Relaxed crystal structures

Ca3PbO (Pm-3m), relaxed in HSE06:
{"group": "Pm-3m", "cell": {"a": 4.849}, "sites": [["Ca", "3d", 0.5, 0, 0], ["O", "1a", 0, 0, 0], ["Pb", "1b", 0.5, 0.5, 0.5]]}
